Relaxed crystal structures

CoSbO4 (I41md), no spin, relaxed in r2SCAN+U:
{"group": "I4_1md", "cell": {"a": 6.399, "c": 5.979}, "sites": [["Co", "4a", 0, 0, 0], ["Sb", "4a", 0, 0, 0.507], ["O", "8b", 0, 0.303, 0.0073], ["O", "8b", 0, 0.3096, 0.496]]}

BiCoO4 (I41md), relaxed in r2SCAN+U:
{"group": "I4_1md", "cell": {"a": 6.684, "c": 6.366}, "sites": [["Co", "4a", 0, 0, 0], ["Bi", "4a", 0, 0, 0.513], ["O", "8b", 0, 0.2986, 0.0163], ["O", "8b", 0, 0.3119, 0.4977]]}

CoSbO4 (P21/c), relaxed in r2SCAN+U:
{"group": "P2_1/c", "cell": {"a": 6.17, "b": 4.592, "c": 5.557, "beta": 124.37}, "sites": [["Co", "2a", 0, 0, 0], ["Sb", "2b", 0.5, 0, 0], ["O", "4e", 0.1567, 0.3018, 0.3023], ["O", "4e", 0.6516, 0.3, 0.3105]]}

CoSbO4 (P21212), relaxed in r2SCAN+U:
{"group": "P2_12_12", "cell": {"a": 5.087, "b": 4.558, "c": 5.537}, "sites": [["Co", "2a", 0, 0, 0.9239], ["Sb", "2b", 0, 0.5, 0.3948], ["O", "4c", 0.1686, 0.2722, 0.1322], ["O", "4c", 0.3323, 0.735, 0.3666]]}
